Relaxed point defects in NaCuCdGeS4 (I-4)

Each is one defect in a periodic cell, named by the atoms that it adds and removes. Nearby atoms may have rearranged, and its site needn't be the most stable one. Unless it was free, the lattice is the bulk crystal's, which may come from another functional.

Cd in place of one S atom (Cd7Cu6Ge6Na6S23, charge +2), relaxed in r2SCAN:
48
Lattice="2.8164 -8.4493 -5.5769 2.8164 8.4493 -5.5769 8.4493 -2.8164 5.5769" pbc="T T T"
Cd 5.726 -2.864 -8.337
S 4.24 -4.499 -7.03
S 7.176 -1.214 -6.971
S 4.209 1.129 -7.027
Cu 5.402 -0.428 -5.938
Na 2.861 2.929 -5.579
Cu 5.533 -5.669 -5.548
Na 8.506 -2.908 -5.465
Na 8.181 2.657 -5.295
S 10.374 -1.491 -4.3
S 4.603 4.248 -4.165
S 4.46 -7.072 -4.102
S 6.699 -4.266 -4.149
S 12.496 -4.31 -4.126
S 4.477 -1.335 -4.1
Cd 6.269 0.455 -3.447
Ge 5.653 -8.422 -2.773
Cd 2.84 -5.596 -2.782
Ge 5.627 -2.889 -2.802
Ge 11.358 -2.898 -2.848
Cd 8.403 -5.648 -2.729
Cd 2.649 0.176 -2.733
Ge 5.669 2.896 -2.742
Cd 9.085 -0.252 -2.629
S 7.033 -1.534 -1.602
S 9.865 -9.506 -1.515
S 9.807 -3.841 -1.526
S 1.413 -1.647 -1.479
S 9.872 1.802 -1.508
S 7.112 4.017 -1.474
S 6.952 -7.249 -1.356
S 4.259 -3.917 -1.381
S 4.205 1.769 -1.408
Cu 8.53 -8.319 -0.094
Na 11.222 -5.57 -0.108
Cu 8.428 -2.672 -0.083
Na 11.214 -11.225 -0.037
Cu 2.823 -2.746 -0.03
Cu 8.435 2.857 -0.025
Na 5.627 0.052 0.064
S 7.317 -4.201 1.298
S 9.617 -7.007 1.427
S 3.931 -1.362 1.443
S 9.548 -1.293 1.354
S 7.31 1.504 1.44
Ge 8.488 -5.547 2.687
Cd 5.689 -2.753 2.709
Ge 8.439 0.085 2.746

Cd in place of one S atom (Cd7Cu6Ge6Na6S23, charge -2), loosely relaxed in r2SCAN:
48
Lattice="2.8164 -8.4493 -5.5769 2.8164 8.4493 -5.5769 8.4493 -2.8164 5.5769" pbc="T T T"
Cd 5.561 -3.016 -8.43
Ge 8.345 -0.052 -8.321
S 6.976 -1.311 -7.069
S 4.049 -4.542 -6.989
Cu 4.99 -0.214 -6.532
S 5.523 1.932 -6.233
Na 3.01 2.618 -5.814
Na 8.185 2.843 -5.665
Cu 5.514 -5.558 -5.526
Na 2.908 -2.655 -5.487
Cu 11.322 -0.003 -5.516
Na 13.866 -2.844 -5.424
Na 8.675 -2.533 -5.263
Cd 6.69 0.662 -4.322
S 12.313 -4.539 -4.16
S 6.72 -4.123 -4.191
S 4.429 4.283 -4.188
S 4.452 -7.063 -4.121
S 4.643 -1.109 -4.144
S 10.751 -1.556 -3.797
Cd 8.862 -0.046 -3.054
Ge 5.628 2.774 -2.877
Cd 8.297 -5.748 -2.835
Cd 2.945 -5.418 -2.845
Ge 5.775 -2.624 -2.793
Ge 11.217 2.866 -2.767
Cd 2.781 0.163 -2.72
Cd 8.32 5.574 -2.723
Ge 11.596 -3.249 -2.414
S 9.797 -9.609 -1.488
S 9.673 -4.168 -1.456
S 4.27 -3.6 -1.505
S 7.239 -1.621 -1.461
S 1.334 -1.547 -1.466
S 6.941 -7.4 -1.359
S 9.92 1.682 -1.399
S 4.116 1.811 -1.358
S 6.882 4.036 -1.344
Na 5.533 -0.075 -0.173
Cu 8.28 2.732 -0.117
Cu 8.428 -2.904 0.021
Cu 2.714 -2.678 0.005
S 9.594 -6.935 1.438
S 7.19 -4.269 1.436
S 9.561 -1.385 1.356
S 7.183 1.305 1.366
S 3.904 -1.364 1.464
Ge 8.363 -0.032 2.727

Cd in place of one S atom (Cd7Cu6Ge6Na6S23, charge -1, atomic moments summing to 0.6 μB), loosely relaxed in r2SCAN:
48
Lattice="2.8164 -8.4493 -5.5769 2.8164 8.4493 -5.5769 8.4493 -2.8164 5.5769" pbc="T T T"
Cd 5.557 -2.972 -8.416
Ge 8.357 -0.047 -8.308
S 4.079 -4.542 -7
S 6.973 -1.279 -7.036
Cu 4.981 -0.165 -6.596
S 5.534 1.96 -6.244
Na 3.03 2.641 -5.782
Na 8.177 2.877 -5.688
Cu 5.518 -5.569 -5.535
Na 2.895 -2.675 -5.506
Cu 11.325 -0.022 -5.527
Cu 5.519 5.754 -5.547
Na 13.911 -2.854 -5.45
Na 8.618 -2.629 -5.315
Cd 6.572 0.732 -4.263
S 12.318 -4.5 -4.174
S 6.712 -4.157 -4.171
S 4.647 -1.116 -4.171
S 4.474 -7.076 -4.13
S 4.465 4.271 -4.131
S 10.611 -1.566 -3.89
Cd 2.994 -5.4 -2.866
Cd 8.834 -0.082 -2.927
Cd 8.305 -5.764 -2.798
Ge 5.763 -2.632 -2.819
Ge 5.621 2.809 -2.787
Cd 2.767 0.132 -2.747
Cd 8.361 5.589 -2.74
Ge 11.555 -3.197 -2.454
S 9.816 -9.61 -1.477
S 9.68 -4.148 -1.457
S 4.271 -3.572 -1.506
S 1.346 -1.587 -1.469
S 7.232 -1.607 -1.489
S 9.921 1.684 -1.412
S 4.126 1.788 -1.367
S 6.931 4.009 -1.352
S 6.929 -7.401 -1.325
Na 5.541 -0.086 -0.143
Cu 8.306 2.708 -0.101
Cu 8.436 -2.892 0.007
S 9.6 -6.97 1.433
S 7.199 -4.273 1.418
S 9.567 -1.381 1.35
S 7.192 1.307 1.38
S 3.905 -1.374 1.485
Ge 8.375 -0.033 2.732
Ge 8.418 -5.596 2.779

Cd in place of one Na atom (Cd7Cu6Ge6Na5S24, charge +1), relaxed in r2SCAN:
48
Lattice="2.8164 -8.4493 -5.5769 2.8164 8.4493 -5.5769 8.4493 -2.8164 5.5769" pbc="T T T"
Cd 5.674 -2.853 -8.375
Ge 8.454 -0.054 -8.371
S 4.261 1.118 -7.055
S 4.238 -4.502 -7.016
S 7.024 -1.126 -7.031
Cu 5.619 -5.631 -5.599
Na 8.403 -2.839 -5.554
Cu 5.64 0.01 -5.575
S 4.476 -7.081 -4.186
S 12.434 -4.21 -4.192
S 10.142 -1.401 -4.165
S 4.522 4.199 -4.15
S 6.713 -4.271 -4.117
S 4.52 -1.408 -4.14
S 6.766 1.413 -4.142
Cd 2.792 -5.597 -2.804
Cd 8.462 -5.626 -2.803
Ge 5.624 -2.825 -2.792
Ge 11.278 -2.773 -2.816
Cd 2.871 0.007 -2.777
Cd 8.431 -0.014 -2.798
Ge 5.643 2.805 -2.79
Ge 11.21 2.823 -2.795
Cd 8.416 5.6 -2.769
S 7.046 -7.341 -1.489
S 4.181 -3.919 -1.46
S 9.884 -3.922 -1.493
S 7.048 -1.721 -1.452
S 9.879 -9.589 -1.395
S 1.375 -1.662 -1.397
S 4.238 1.699 -1.43
S 9.85 1.678 -1.444
S 7.032 3.922 -1.416
Cu 8.43 -8.425 0.001
Na 5.635 -5.624 -0.041
Na 11.262 -5.607 -0.015
Cu 2.819 -2.806 0.014
Cu 8.468 -2.825 -0.026
Na 5.674 0.009 -0.003
Na 11.267 -0.039 -0.014
Cu 8.464 2.795 -0.008
S 9.551 -6.995 1.437
S 7.318 -4.197 1.443
S 3.96 -1.418 1.429
S 9.585 -1.451 1.461
S 7.366 1.4 1.473
Ge 8.507 -0.012 2.786
Cd 8.446 -2.816 5.566

Cd in place of one Ge atom (Cd7Cu6Ge5Na6S24, charge -2), loosely relaxed in r2SCAN:
48
Lattice="2.8164 -8.4493 -5.5769 2.8164 8.4493 -5.5769 8.4493 -2.8164 5.5769" pbc="T T T"
Cd 5.739 -2.918 -8.458
Ge 8.441 -0.029 -8.357
Cd 5.571 2.829 -8.21
S 7.061 -1.206 -7.058
S 4.239 -4.499 -7.021
S 4.21 1.069 -6.925
Na 2.828 -8.429 -5.57
Cu 5.679 -0.104 -5.608
Cu 5.526 -5.696 -5.535
Na 8.421 -2.772 -5.455
S 4.386 4.281 -4.387
S 6.924 1.264 -4.329
S 6.687 -4.273 -4.14
S 12.476 -4.22 -4.057
S 4.494 -1.43 -4.149
S 10.233 -1.412 -4.108
S 4.419 -7.029 -4.003
Cd 8.448 -5.65 -2.857
Cd 8.453 0.003 -2.9
Ge 5.613 -2.82 -2.8
Ge 11.31 -2.842 -2.767
Cd 5.656 2.802 -2.776
Ge 11.222 2.836 -2.81
Cd 2.85 0.049 -2.747
Cd 8.411 5.633 -2.705
S 9.889 -9.537 -1.459
S 7.078 -7.341 -1.472
S 9.839 -3.958 -1.468
S 7.079 -1.72 -1.496
S 1.355 -1.634 -1.524
S 9.807 1.724 -1.492
S 4.186 -3.861 -1.414
S 4.096 1.528 -1.244
S 7.148 4.134 -1.239
Na 5.646 -5.611 -0.076
Na 11.155 0 -0.07
Cu 8.485 -8.434 -0.008
Na 11.245 -5.648 -0.005
Cu 8.439 -2.826 -0.014
Cu 2.75 -2.691 -0.038
Na 5.709 -0.044 0.009
Cu 8.538 2.897 0.028
S 7.295 -4.207 1.417
S 3.94 -1.388 1.428
S 9.55 -1.417 1.431
S 7.39 1.444 1.416
S 9.573 -7.046 1.473
Ge 8.479 0.024 2.778

Cd in place of one Ge atom (Cd7Cu6Ge5Na6S24, charge -1, atomic moments summing to 0.8 μB), loosely relaxed in r2SCAN:
48
Lattice="2.8164 -8.4493 -5.5769 2.8164 8.4493 -5.5769 8.4493 -2.8164 5.5769" pbc="T T T"
Cd 5.721 -2.901 -8.453
Ge 8.448 -0.022 -8.35
Cd 5.57 2.831 -8.212
S 7.076 -1.215 -7.052
S 4.254 -4.504 -7.023
S 4.212 1.056 -6.937
Na 2.822 -8.421 -5.565
Cu 5.691 -0.111 -5.621
Cu 5.522 -5.706 -5.535
Na 8.434 -2.79 -5.446
S 4.394 4.297 -4.372
S 6.919 1.259 -4.339
S 6.687 -4.27 -4.133
S 12.457 -4.211 -4.065
S 4.494 -1.419 -4.144
S 10.233 -1.41 -4.109
S 4.419 -7.032 -3.998
Cd 8.447 -0.011 -2.903
Cd 8.445 -5.654 -2.843
Ge 5.62 -2.811 -2.8
Ge 11.285 -2.842 -2.759
Cd 2.832 0.034 -2.754
Cd 5.665 2.795 -2.773
Ge 11.215 2.833 -2.812
Cd 8.44 5.66 -2.727
S 9.895 -9.528 -1.453
S 7.077 -7.344 -1.463
S 9.832 -3.965 -1.46
S 7.076 -1.714 -1.49
S 1.344 -1.646 -1.506
S 9.791 1.715 -1.491
S 4.188 -3.85 -1.423
S 4.076 1.541 -1.263
S 7.18 4.139 -1.262
Na 5.648 -5.603 -0.081
Na 11.17 -0.006 -0.069
Cu 8.49 -8.432 -0.006
Na 11.248 -5.653 -0.003
Cu 8.436 -2.824 -0.019
Cu 2.742 -2.699 -0.038
Na 5.699 -0.032 -0.001
Cu 8.535 2.895 0.016
S 7.3 -4.203 1.42
S 3.939 -1.385 1.43
S 9.552 -1.422 1.43
S 7.39 1.437 1.423
S 9.567 -7.047 1.484
Ge 8.487 0.015 2.779

Ge in place of one S atom (Cd6Cu6Ge7Na6S23, charge -2), loosely relaxed in r2SCAN:
48
Lattice="2.8164 -8.4493 -5.5769 2.8164 8.4493 -5.5769 8.4493 -2.8164 5.5769" pbc="T T T"
Cd 5.528 -2.862 -8.398
Ge 8.443 -0.061 -8.381
Cd 5.631 2.711 -8.197
S 7.023 -1.208 -7.091
S 4.12 -4.501 -6.982
S 4.216 0.979 -6.95
Cu 5.539 -5.633 -5.565
Cu 5.721 -0.069 -5.603
Na 2.933 2.81 -5.551
Na 2.787 -2.764 -5.481
Na 8.336 -2.795 -5.481
Cu 11.282 -0.011 -5.535
Cu 5.66 5.628 -5.521
Ge 6.954 1.662 -4.609
S 12.333 -4.267 -4.151
S 4.463 -7.087 -4.105
S 6.671 -4.278 -4.097
S 4.55 -1.356 -4.099
S 10.113 -1.412 -4.145
S 4.46 4.321 -4.069
Cd 8.269 0.144 -3.036
Cd 8.451 -5.706 -2.863
Ge 5.702 2.747 -2.917
Ge 5.599 -2.817 -2.754
Ge 11.215 -2.824 -2.813
Cd 2.848 0.065 -2.736
Ge 11.297 2.787 -2.688
Cd 8.343 5.547 -2.685
S 7.07 -7.393 -1.482
S 9.798 -4.017 -1.472
S 9.837 -9.593 -1.433
S 4.207 -3.95 -1.409
S 7.075 -1.763 -1.442
S 1.489 -1.689 -1.413
S 9.893 1.662 -1.39
S 4.163 1.775 -1.42
S 6.925 3.963 -1.338
Na 6.127 -5.291 -0.233
Na 5.632 0.014 -0.143
Cu 8.438 2.821 -0.074
Cu 8.495 -2.837 0.019
Na 11.235 5.572 -0.002
S 4.01 -1.397 1.422
S 9.603 -1.375 1.438
S 7.328 1.361 1.387
S 9.596 -7.082 1.53
S 7.445 -4.119 1.639
Ge 8.411 -0.024 2.785

Ge in place of one S atom (Cd6Cu6Ge7Na6S23, charge -1, atomic moments summing to 0.5 μB), loosely relaxed in r2SCAN:
48
Lattice="2.8164 -8.4493 -5.5769 2.8164 8.4493 -5.5769 8.4493 -2.8164 5.5769" pbc="T T T"
Cd 5.559 -2.883 -8.429
Ge 8.452 -0.036 -8.394
Cd 5.627 2.782 -8.299
S 7.044 -1.227 -7.123
S 4.19 1.038 -7.058
S 4.137 -4.477 -6.993
Cu 5.602 -0.147 -5.758
Cu 5.542 -5.583 -5.553
Na 2.901 2.763 -5.552
Na 8.371 -2.8 -5.505
Na 2.855 -2.73 -5.46
Cu 11.292 -0.009 -5.545
Cu 5.646 5.649 -5.539
Ge 6.798 1.344 -4.411
S 12.34 -4.273 -4.161
S 4.484 -7.06 -4.116
S 6.701 -4.25 -4.09
S 10.14 -1.424 -4.143
S 4.594 -1.298 -4.06
S 4.485 4.278 -4.118
Cd 8.444 0.135 -2.878
Cd 8.453 -5.683 -2.817
Ge 11.223 -2.853 -2.839
Ge 5.669 2.778 -2.848
Ge 5.66 -2.792 -2.736
Cd 2.836 0.092 -2.715
Ge 11.295 2.815 -2.718
Cd 8.389 5.61 -2.715
S 7.063 -7.388 -1.466
S 9.843 -3.999 -1.46
S 9.855 -9.581 -1.427
S 4.2 -3.911 -1.438
S 1.468 -1.662 -1.433
S 7.113 -1.747 -1.408
S 9.937 1.692 -1.353
S 4.168 1.802 -1.395
S 6.979 3.981 -1.383
Na 5.867 -5.475 -0.146
Na 5.638 0.019 -0.137
Cu 8.408 2.808 -0.052
Cu 8.491 -2.862 0.033
Na 11.241 5.592 0.022
S 3.998 -1.383 1.409
S 7.311 1.372 1.404
S 9.583 -7.04 1.479
S 9.58 -1.393 1.454
S 7.371 -4.19 1.55
Ge 8.42 -0.005 2.788

Ge in place of one Na atom (Cd6Cu6Ge7Na5S24, charge +3), relaxed in r2SCAN:
48
Lattice="2.8164 -8.4493 -5.5769 2.8164 8.4493 -5.5769 8.4493 -2.8164 5.5769" pbc="T T T"
Cd 5.763 -2.856 -8.384
Ge 8.499 -0.142 -8.35
S 4.302 1.116 -7.085
S 4.275 -4.446 -7.013
S 7.024 -1.114 -7.014
Cu 5.538 -5.681 -5.611
Cu 11.273 -0.042 -5.571
Na 2.846 2.747 -5.576
Na 8.279 -2.914 -5.477
Cu 5.646 0.025 -5.544
S 12.584 -4.087 -4.363
S 4.353 -7.196 -4.338
S 10.099 -1.408 -4.203
S 4.506 -1.394 -4.136
S 6.782 1.447 -4.146
S 4.542 4.186 -4.149
S 6.582 -4.389 -4.046
Cd 8.477 -5.615 -2.822
Cd 2.713 -5.543 -2.824
Ge 5.557 -2.837 -2.779
Ge 11.269 -2.688 -2.829
Cd 8.373 -0.034 -2.815
Cd 2.937 0.069 -2.765
Ge 5.659 2.807 -2.767
Ge 11.104 2.818 -2.817
Cd 8.374 5.53 -2.741
S 7.108 -7.392 -1.52
S 4.063 -3.877 -1.457
S 9.916 -3.906 -1.548
S 7.028 -1.764 -1.471
S 9.846 1.631 -1.444
S 4.273 1.704 -1.382
S 1.261 -1.522 -1.251
S 7.01 3.926 -1.349
S 10.004 -9.708 -1.237
Na 5.633 -5.615 -0.13
Cu 8.473 -2.84 -0.064
Na 11.258 -5.572 -0.022
Cu 2.762 -2.724 0.028
Ge 0.015 0.007 -0.018
Na 5.767 0.023 0.021
Cu 8.547 2.821 -0.012
S 9.51 -6.933 1.413
S 7.294 -4.165 1.431
S 4.016 -1.428 1.418
S 9.591 -1.492 1.466
S 7.459 1.439 1.502
Ge 8.624 0.011 2.774

Ge in place of one Cu atom (Cd6Cu5Ge7Na6S24, charge +3), loosely relaxed in r2SCAN:
48
Lattice="2.8164 -8.4493 -5.5769 2.8164 8.4493 -5.5769 8.4493 -2.8164 5.5769" pbc="T T T"
Na 5.627 0.019 -11.126
Cd 5.535 -2.993 -8.386
S 4.185 -4.584 -6.982
S 4.308 1.107 -6.988
S 7.005 -1.191 -6.921
Cu 5.647 -5.663 -5.575
Na 8.634 -2.912 -5.562
Ge 5.637 -0.021 -5.58
S 6.782 -4.228 -4.173
S 4.478 -1.358 -4.207
S 6.778 1.36 -4.221
S 4.513 4.228 -4.175
S 4.513 -7.021 -4.09
S 12.419 -4.311 -4.15
S 10.291 -1.437 -4.099
Cd 8.439 -5.67 -2.761
Cd 2.931 -5.476 -2.835
Ge 11.247 -2.981 -2.821
Ge 5.777 -2.814 -2.794
Cd 8.621 -0.056 -2.761
Cd 2.628 0.115 -2.764
Ge 5.522 2.83 -2.771
Ge 5.677 -8.345 -2.744
S 7.085 3.812 -1.551
S 4.217 -3.731 -1.499
S 1.392 -1.667 -1.459
S 7.084 -1.612 -1.477
S 9.839 1.739 -1.474
S 9.84 -9.583 -1.449
S 9.832 -3.932 -1.419
S 4.204 1.638 -1.449
S 7.012 -7.3 -1.321
Na 5.587 -5.471 -0.059
Cu 8.494 -8.435 -0.011
Na 11.186 -5.696 -0.032
Cu 8.436 -2.767 -0.024
Cu 2.777 -2.717 0.012
Na 11.239 0.049 -0.049
Cu 8.425 2.769 0.01
Na 5.548 -0.092 0.071
S 7.354 -4.207 1.399
S 9.531 -1.336 1.372
S 7.268 1.4 1.443
S 9.558 -7.075 1.486
S 3.833 -1.451 1.604
Ge 8.443 -5.606 2.764
Cd 5.686 -2.843 2.793
Ge 8.394 -0.005 2.775

Ge in place of one Cu atom (Cd6Cu5Ge7Na6S24, charge +2, atomic moments summing to 0.7 μB), relaxed in r2SCAN:
48
Lattice="2.8164 -8.4493 -5.5769 2.8164 8.4493 -5.5769 8.4493 -2.8164 5.5769" pbc="T T T"
Cd 5.541 -2.944 -8.435
S 7.063 -1.219 -7.092
S 4.205 1.172 -7.124
S 4.206 -4.539 -6.998
Cu 5.636 -5.631 -5.572
Na 8.495 -2.885 -5.57
Na 14.064 -2.808 -5.578
Ge 5.62 -0.019 -5.584
S 12.39 -4.26 -4.17
S 10.179 -1.418 -4.171
S 4.523 4.221 -4.155
S 4.517 -7.048 -4.146
S 6.752 -4.235 -4.128
S 4.417 -1.453 -4.061
S 6.819 1.433 -4.073
Cd 2.908 -5.523 -2.87
Ge 11.214 -2.9 -2.865
Ge 5.69 -8.403 -2.826
Cd 8.449 -5.661 -2.776
Ge 5.699 -2.86 -2.735
Cd 8.569 -0.063 -2.726
Cd 2.683 0.081 -2.706
Ge 5.577 2.861 -2.738
S 9.841 -3.922 -1.451
S 9.848 1.718 -1.451
S 7.073 3.907 -1.471
S 9.85 -9.561 -1.445
S 7.014 -7.32 -1.401
S 4.219 -3.886 -1.418
S 1.402 -1.702 -1.424
S 7.06 -1.674 -1.436
S 4.213 1.696 -1.423
Cu 8.463 -8.428 -0.024
Na 11.194 -5.673 -0.037
Na 5.657 -5.561 0.013
Cu 2.808 -2.774 0.015
Cu 8.466 -2.783 -0.002
Na 5.62 -0.011 0.013
Na 11.253 0.031 -0.02
Cu 8.435 2.791 0
S 7.368 -4.198 1.442
S 9.565 -1.367 1.419
S 7.312 1.411 1.447
S 9.551 -7.061 1.457
S 3.933 -1.428 1.474
Ge 8.451 -5.622 2.784
Cd 5.674 -2.819 2.798
Ge 8.426 0.002 2.784

Ge in place of one Cd atom (Cd5Cu6Ge7Na6S24, charge +2), relaxed in r2SCAN:
48
Lattice="2.8164 -8.4493 -5.5769 2.8164 8.4493 -5.5769 8.4493 -2.8164 5.5769" pbc="T T T"
Cd 5.61 -2.806 -8.353
Ge 8.462 -0.001 -8.275
S 4.414 1.291 -7.12
S 4.181 -4.491 -7.037
S 7.022 -1.093 -6.987
Cu 5.564 -5.6 -5.593
Na 8.477 -2.807 -5.577
Cu 5.651 0.089 -5.572
Na 8.391 2.78 -5.555
Cu 5.599 5.567 -5.551
Na 2.842 2.785 -5.542
S 6.753 -4.253 -4.165
S 12.438 -4.168 -4.18
S 4.483 -1.407 -4.202
S 10.134 -1.329 -4.136
S 4.493 4.211 -4.079
S 4.396 -6.864 -4.013
S 6.731 1.39 -4.041
Ge 5.597 -2.848 -2.898
Ge 11.303 -2.752 -2.896
Ge 2.836 -5.645 -2.789
Cd 8.52 -5.574 -2.792
Cd 2.811 0.015 -2.815
Cd 8.386 -0.052 -2.705
Ge 5.6 2.812 -2.724
Ge 11.294 2.751 -2.711
S 9.843 -9.605 -1.526
S 4.042 -4.085 -1.549
S 9.944 -3.803 -1.463
S 7.094 -7.288 -1.434
S 6.918 -1.82 -1.413
S 1.455 -1.729 -1.45
S 4.166 1.686 -1.397
S 9.862 1.655 -1.407
S 7.064 3.942 -1.449
Na 0.066 0.048 -0.058
Cu 8.518 -8.477 -0.041
Na 11.193 -5.637 -0.025
Cu 8.426 -2.838 -0.016
Na 5.639 0.013 0.024
Cu 8.478 2.849 -0.01
S 7.433 -4.366 1.398
S 3.865 -1.368 1.428
S 9.539 -1.427 1.414
S 7.354 1.45 1.423
S 9.742 -7.263 1.536
Cd 5.654 -2.872 2.722
Ge 8.444 0.007 2.75

Na in place of one Cd atom (Cd11Cu12Ge12Na13S48, charge -1), relaxed in r2SCAN:
96
Lattice="-8.4493 -8.4493 -5.5769 8.4493 -8.4493 -5.5769 5.6329 -5.6329 11.1539" pbc="T T T"
Na -0.007 -14.074 -8.357
S -4.268 -12.357 -7.065
S 1.448 -18.024 -7.046
S 1.495 -12.282 -6.969
Na 2.802 -14.132 -5.649
Na -2.844 -14.043 -5.631
Cu 5.636 -11.282 -5.569
Cu -0.016 -11.234 -5.625
Na 2.814 -8.476 -5.574
Na 8.403 -8.447 -5.494
S -1.098 -12.689 -4.172
S 4.497 -12.724 -4.167
S -6.656 -7.12 -4.184
S 4.516 -18.292 -4.109
S 1.128 -15.534 -4.146
S -4.447 -9.943 -4.132
S 6.722 -9.9 -4.088
S 1.076 -9.841 -4.147
S 4.511 -7.087 -4.116
S -1.126 -7.025 -4.132
Cd 2.776 -11.301 -2.862
Ge 0.006 -14.107 -2.824
Ge 5.626 -14.091 -2.786
Cd -2.754 -11.301 -2.773
Cd 8.466 -11.259 -2.781
Ge -5.58 -8.485 -2.85
Ge -0.007 -8.434 -2.784
Cd -2.834 -5.625 -2.793
Cd 2.829 -5.649 -2.812
Cd 2.81 -16.912 -2.747
Ge 5.594 -8.502 -2.727
S -1.409 -15.205 -1.47
S 1.4 -12.98 -1.475
S 7.047 -12.974 -1.454
S 4.124 -9.637 -1.462
S -4.187 -7.372 -1.469
S 4.228 -20.811 -1.411
S 4.233 -15.209 -1.419
S -1.377 -9.581 -1.419
S 6.944 -7.421 -1.382
S 1.393 -7.307 -1.443
S -1.403 -3.943 -1.447
Na 0.007 -16.879 0.003
Cu -2.798 -14.079 -0.008
Cu 2.809 -14.069 -0.008
Cu 8.472 -14.075 -0.004
Na 0.017 -11.3 0.014
Na -5.606 -11.247 -0.009
Na 5.641 -11.248 -0.044
Cu -2.805 -8.465 0.003
Cu 8.451 -8.483 -0.038
Cu 2.795 -8.449 -0.01
Na -0.016 -5.632 0.013
Cu 2.804 -2.816 -0.009
Na 5.661 -16.893 0.053
S 3.837 -18.213 1.391
S 3.953 -12.657 1.424
S 9.59 -12.659 1.428
S 1.691 -9.853 1.442
S 7.338 -9.878 1.433
S 3.937 -7.038 1.413
S 1.696 -4.236 1.444
S 7.365 -15.458 1.46
S 1.619 -15.392 1.456
S -1.715 -12.659 1.462
S -1.695 -7.055 1.457
Ge 2.757 -16.857 2.728
Cd 5.64 -8.449 2.745
Ge 8.487 -16.839 2.845
Cd 5.619 -14.103 2.782
Cd 11.315 -14.042 2.767
Ge 2.834 -11.256 2.773
Ge 8.44 -11.285 2.787
Ge -2.817 -11.246 2.818
Cd 0.004 -8.455 2.796
Ge 2.824 -5.643 2.778
Cd -0.045 -14.041 2.855
S 4.173 -15.764 4.106
S 9.946 -15.716 4.134
S 7.034 -12.406 4.134
S 1.431 -12.346 4.137
S 9.831 -10.17 4.146
S 4.24 -10.13 4.116
S 1.421 -6.759 4.132
S 4.229 -4.527 4.133
S -1.393 -10.143 4.158
Na 2.801 -14.07 5.583
Cu 0.031 -11.255 5.611
Cu 5.635 -11.258 5.57
Cu 11.236 -11.263 5.614
Na 2.826 -8.45 5.595
S 6.757 -9.853 7.019
S 1.124 -9.817 7.049
S 4.541 -7.042 7.012
Ge 5.641 -8.45 8.373
S 6.999 -7.31 9.752

One Na vacancy (Cd12Cu12Ge12Na11S48, charge -1), relaxed in r2SCAN:
95
Lattice="-8.4493 -8.4493 -5.5769 8.4493 -8.4493 -5.5769 5.6329 -5.6329 11.1539" pbc="T T T"
Cd 0.036 -14.179 -8.496
S 1.386 -12.419 -7.086
S 1.426 -18.022 -7.044
S -4.249 -12.342 -7.021
Cu 0.013 -16.89 -5.61
Na -2.817 -14.07 -5.617
Na 2.835 -14.044 -5.581
Cu 0.014 -11.294 -5.608
Cu -5.68 -11.191 -5.617
Cu 5.703 -11.203 -5.541
S 6.876 -9.681 -4.3
S -6.857 -7.212 -4.294
S 1.116 -9.87 -4.15
S 4.512 -18.329 -4.101
S 1.132 -15.489 -4.14
S -1.119 -12.677 -4.136
S 4.554 -12.634 -4.13
S -4.5 -9.862 -4.143
S -1.1 -7.035 -4.137
S 4.514 -7.023 -4.144
Cd 8.432 -11.156 -2.916
Ge 5.686 -8.46 -2.865
Ge -5.668 -8.427 -2.854
Cd 2.839 -16.888 -2.786
Ge 0.005 -14.085 -2.794
Ge 5.657 -14.053 -2.781
Cd -2.822 -11.26 -2.79
Cd 2.829 -11.255 -2.795
Ge 0.01 -8.453 -2.796
Cd -2.811 -5.628 -2.784
Cd 2.834 -5.627 -2.793
S 1.411 -12.954 -1.451
S 7.095 -12.916 -1.483
S 4.265 -9.567 -1.49
S -4.249 -7.323 -1.475
S 7.041 -7.322 -1.472
S -1.399 -15.202 -1.439
S 4.239 -15.171 -1.433
S -1.403 -9.562 -1.442
S 1.42 -7.338 -1.449
S -1.411 -3.942 -1.439
S 4.403 -20.935 -1.285
Cu 2.879 -19.761 -0.041
Na 0.026 -16.904 0.012
Na 5.634 -16.896 0.023
Cu -2.809 -14.088 0.026
Cu 2.802 -14.078 0.016
Cu 8.481 -14.044 -0.002
Na 0.002 -11.263 0.028
Na 5.646 -11.257 -0.01
Na 11.256 -11.266 0.005
Cu -2.848 -8.455 -0.008
Cu 2.858 -8.45 -0.025
Na 0.008 -5.635 0.013
S 3.92 -18.307 1.439
S 7.354 -15.473 1.436
S 3.946 -12.669 1.448
S 7.362 -9.853 1.44
S 1.726 -9.842 1.437
S -1.716 -7.045 1.442
S 3.956 -7.034 1.439
S 1.717 -4.209 1.43
S 1.664 -15.448 1.492
S -1.692 -12.668 1.467
S 9.62 -12.704 1.506
Ge 2.811 -16.888 2.778
Ge 8.462 -16.904 2.786
Cd 5.654 -14.078 2.792
Ge 2.814 -11.267 2.797
Ge 8.482 -11.264 2.791
Cd 5.645 -8.452 2.784
Cd 0.002 -8.448 2.786
Ge 2.824 -5.616 2.778
Cd -0.104 -14.118 2.912
Cd 11.38 -14.059 2.923
Ge -2.828 -11.301 2.852
S 4.232 -15.777 4.128
S 9.866 -15.799 4.141
S 1.397 -12.37 4.135
S 7.046 -12.356 4.138
S 9.899 -10.157 4.138
S -1.393 -10.131 4.138
S 4.225 -10.133 4.138
S 1.42 -6.746 4.124
S 4.239 -4.521 4.141
Na 2.819 -14.065 5.565
Na 8.455 -14.08 5.563
Cu -0.063 -11.319 5.605
Cu 5.649 -11.225 5.595
Na 2.808 -8.444 5.609
S 1.093 -9.891 7.014
S 4.513 -7.049 7.046
S 6.767 -9.824 7.063
Ge 5.656 -8.404 8.434
S 6.864 -7.214 9.875
